Relaxed structures: P-3m1 MgBr2(0001) on Pnma Cd2GeAs4(100)

8 cells of MgBr2(0001) on 1 of Cd2GeAs4(100), with [11-20] along [010]; the film is strained by −3.0% and −3.9% in the plane and +2.8% along its normal. The learned potential PET-MAD placed the film on the substrate, for up to three pairs of terminations. DFT then relaxed up to 6 Å on each side of the interface, with the rest of the substrate held and the rest of the film rigid, and the same atoms of each slab alone.

The interface (56 As, 48 Br, 28 Cd, 14 Ge and 24 Mg atoms), relaxed in r2SCAN+rVV10:
170
Lattice="7.4164 0 0 0 12.7301 0 0 0 56" pbc="T T F"
As 1.854 12.379 6.771
Ge 5.564 5.443 6.943
As 1.857 5.374 7.057
As 3.788 8.623 7.38
As 7.34 8.62 7.377
Cd 0.331 1.641 7.672
Cd 3.379 1.635 7.677
As 3.714 4.215 8.137
As 7.415 4.215 8.136
Ge 1.857 7.505 8.344
Cd 0.101 11.1 8.412
Cd 3.604 11.102 8.414
As 5.566 0.368 8.55
As 5.563 7.472 8.565
As 1.854 0.993 10.63
Cd 0.178 4.727 10.718
Cd 3.529 4.726 10.719
As 1.855 6.883 10.732
Ge 5.564 1.029 10.853
As 3.794 10.509 11.083
As 7.333 10.507 11.084
As 0.098 2.228 11.745
As 3.61 2.228 11.745
Ge 1.854 11.678 11.996
As 5.562 5.852 12.095
Cd 3.898 8.021 12.086
Cd 7.226 8.021 12.086
As 5.562 11.749 12.248
As 1.854 5.384 14.207
Cd 0.19 1.656 14.369
Cd 3.518 1.656 14.369
As 1.854 12.217 14.36
Ge 5.562 5.313 14.459
As 3.806 8.593 14.71
As 7.318 8.593 14.71
As 0.098 4.137 15.36
As 3.61 4.137 15.36
Ge 1.854 7.417 15.611
As 5.562 0.513 15.71
Cd 3.898 11.075 15.701
Cd 7.226 11.075 15.701
As 5.562 7.346 15.863
As 1.854 0.981 17.822
Cd 0.19 4.71 17.984
Cd 3.518 4.71 17.984
As 1.854 6.878 17.975
Ge 5.562 1.052 18.074
As 3.806 10.502 18.325
As 7.318 10.502 18.325
As 0.098 2.228 18.975
As 3.61 2.228 18.975
Ge 1.854 11.678 19.226
As 5.562 5.852 19.325
Cd 3.898 8.021 19.316
Cd 7.226 8.021 19.316
As 5.562 11.749 19.479
As 1.854 5.384 21.437
Cd 0.19 1.656 21.599
Cd 3.518 1.656 21.599
As 1.854 12.217 21.59
Ge 5.562 5.313 21.689
As 3.806 8.593 21.94
As 7.318 8.593 21.94
As 0.098 4.137 22.59
As 3.61 4.137 22.59
Ge 1.854 7.417 22.841
As 5.562 0.513 22.94
Cd 3.898 11.075 22.931
Cd 7.226 11.075 22.931
As 5.562 7.346 23.094
As 1.854 0.981 25.052
Cd 0.19 4.71 25.214
Cd 3.518 4.71 25.214
As 1.854 6.878 25.205
Ge 5.562 1.052 25.305
As 3.806 10.502 25.555
As 7.318 10.502 25.555
As 0.104 2.223 26.209
As 3.603 2.223 26.208
Cd 3.927 8.007 26.532
Cd 7.195 8.007 26.531
Ge 1.854 11.69 26.467
As 5.561 5.815 26.585
As 5.562 11.727 26.681
Cd 3.807 1.595 28.83
Cd 7.302 1.595 28.832
As 1.846 12.314 28.783
As 1.843 5.203 28.954
Ge 5.553 5.259 28.969
As 3.762 8.569 29.156
As 7.34 8.57 29.156
Cd 4.074 11.133 29.639
Cd 7.028 11.137 29.629
As 0.029 4.044 29.957
As 3.658 4.044 29.954
Ge 1.842 7.448 30.216
As 5.551 7.36 30.292
As 5.551 0.445 30.498
Br 3.662 6.13 33.346
Br 7.381 6.13 33.348
Br 1.813 2.931 33.358
Br 5.521 2.934 33.37
Br 1.812 9.33 33.363
Br 5.52 9.345 33.371
Br 3.638 12.473 33.435
Br 7.405 12.472 33.441
Mg 3.663 1.894 34.928
Mg 7.379 1.894 34.93
Mg 1.812 5.064 34.892
Mg 5.521 5.061 34.889
Mg 3.666 8.248 34.903
Mg 7.373 8.248 34.904
Mg 1.813 11.438 35.002
Mg 5.52 11.441 34.963
Br 1.812 7.192 36.444
Br 5.519 7.188 36.441
Br 5.519 0.84 36.487
Br 1.813 0.853 36.51
Br 3.665 4.026 36.455
Br 7.375 4.026 36.456
Br 3.671 10.351 36.497
Br 7.369 10.35 36.498
Br 1.808 2.958 39.771
Br 5.516 2.958 39.771
Br 3.662 6.14 39.771
Br 7.371 6.14 39.771
Br 1.808 9.323 39.771
Br 5.516 9.323 39.771
Br 3.662 12.505 39.771
Br 7.371 12.505 39.771
Mg 3.663 1.901 41.316
Mg 7.371 1.901 41.316
Mg 1.809 5.083 41.316
Mg 5.517 5.083 41.316
Mg 3.663 8.266 41.316
Mg 7.371 8.266 41.316
Mg 1.809 11.448 41.316
Mg 5.517 11.448 41.316
Br 1.809 0.841 42.859
Br 5.518 0.841 42.859
Br 3.664 4.024 42.859
Br 7.372 4.024 42.859
Br 1.809 7.206 42.859
Br 5.518 7.206 42.859
Br 3.664 10.389 42.859
Br 7.372 10.389 42.859
Br 1.806 2.959 46.168
Br 5.514 2.959 46.168
Br 3.66 6.141 46.168
Br 7.368 6.141 46.168
Br 1.806 9.324 46.168
Br 5.514 9.324 46.168
Br 3.66 12.506 46.168
Br 7.368 12.506 46.168
Mg 3.658 1.903 47.712
Mg 7.366 1.903 47.712
Mg 1.804 5.085 47.712
Mg 5.512 5.085 47.712
Mg 3.658 8.268 47.712
Mg 7.366 8.268 47.712
Mg 1.804 11.45 47.712
Mg 5.512 11.45 47.712
Br 1.806 0.845 49.264
Br 5.514 0.845 49.264
Br 3.66 4.027 49.264
Br 7.368 4.027 49.264
Br 1.806 7.21 49.264
Br 5.514 7.21 49.264
Br 3.66 10.392 49.264
Br 7.368 10.392 49.264

The strained slab of P-3m1 MgBr2(0001) alone (48 Br and 24 Mg atoms), relaxed in r2SCAN+rVV10:
72
Lattice="7.4164 0 0 0 12.7301 0 0 0 30.24" pbc="T T F"
Br 1.788 2.918 7.177
Br 5.496 2.918 7.177
Br 3.642 6.101 7.177
Br 7.35 6.101 7.177
Br 1.788 9.284 7.177
Br 5.496 9.284 7.177
Br 3.642 12.466 7.177
Br 7.35 12.466 7.177
Mg 3.641 1.863 8.728
Mg 7.349 1.863 8.728
Mg 1.787 5.045 8.728
Mg 5.495 5.045 8.728
Mg 3.641 8.228 8.728
Mg 7.349 8.228 8.728
Mg 1.787 11.41 8.728
Mg 5.495 11.41 8.728
Br 1.788 0.803 10.27
Br 5.496 0.803 10.27
Br 3.642 3.986 10.27
Br 7.35 3.986 10.27
Br 1.788 7.168 10.27
Br 5.496 7.168 10.27
Br 3.642 10.351 10.27
Br 7.35 10.351 10.27
Br 1.788 2.928 13.571
Br 5.496 2.928 13.571
Br 3.642 6.11 13.571
Br 7.35 6.11 13.571
Br 1.788 9.293 13.571
Br 5.496 9.293 13.571
Br 3.642 12.475 13.571
Br 7.35 12.475 13.571
Mg 3.643 1.871 15.115
Mg 7.351 1.871 15.115
Mg 1.789 5.053 15.115
Mg 5.497 5.053 15.115
Mg 3.643 8.236 15.115
Mg 7.351 8.236 15.115
Mg 1.789 11.418 15.115
Mg 5.497 11.418 15.115
Br 1.789 0.811 16.658
Br 5.497 0.811 16.658
Br 3.643 3.994 16.658
Br 7.352 3.994 16.658
Br 1.789 7.176 16.658
Br 5.497 7.176 16.658
Br 3.643 10.359 16.658
Br 7.352 10.359 16.658
Br 1.786 2.929 19.967
Br 5.494 2.929 19.967
Br 3.64 6.111 19.967
Br 7.348 6.111 19.967
Br 1.786 9.294 19.967
Br 5.494 9.294 19.967
Br 3.64 12.476 19.967
Br 7.348 12.476 19.967
Mg 3.638 1.873 21.511
Mg 7.346 1.873 21.511
Mg 1.784 5.055 21.511
Mg 5.492 5.055 21.511
Mg 3.638 8.238 21.511
Mg 7.346 8.238 21.511
Mg 1.784 11.42 21.511
Mg 5.492 11.42 21.511
Br 1.786 0.815 23.063
Br 5.494 0.815 23.063
Br 3.64 3.997 23.063
Br 7.348 3.997 23.063
Br 1.786 7.179 23.063
Br 5.494 7.179 23.063
Br 3.64 10.362 23.063
Br 7.348 10.362 23.063
